Relaxed structures from a DFT study of the gas-phase silylation SiCl4 + SiH2Cl2 → SiHCl2SiCl3 + HCl

They can include metastable forms and fragments. Learned potentials proposed many of the starting structures.

A free molecule (5 Cl, 1 H and 2 Si atoms, singlet), relaxed in ωB97X-D3(BJ):
8
pbc="F F F"
Cl -1.213 1.031 2.08
Si -0.993 0.646 0.091
H -1.043 1.918 -0.655
Cl -2.494 -0.568 -0.564
Si 0.995 -0.504 -0.178
Cl 0.933 -2.223 0.896
Cl 1.273 -0.944 -2.142
Cl 2.542 0.643 0.472
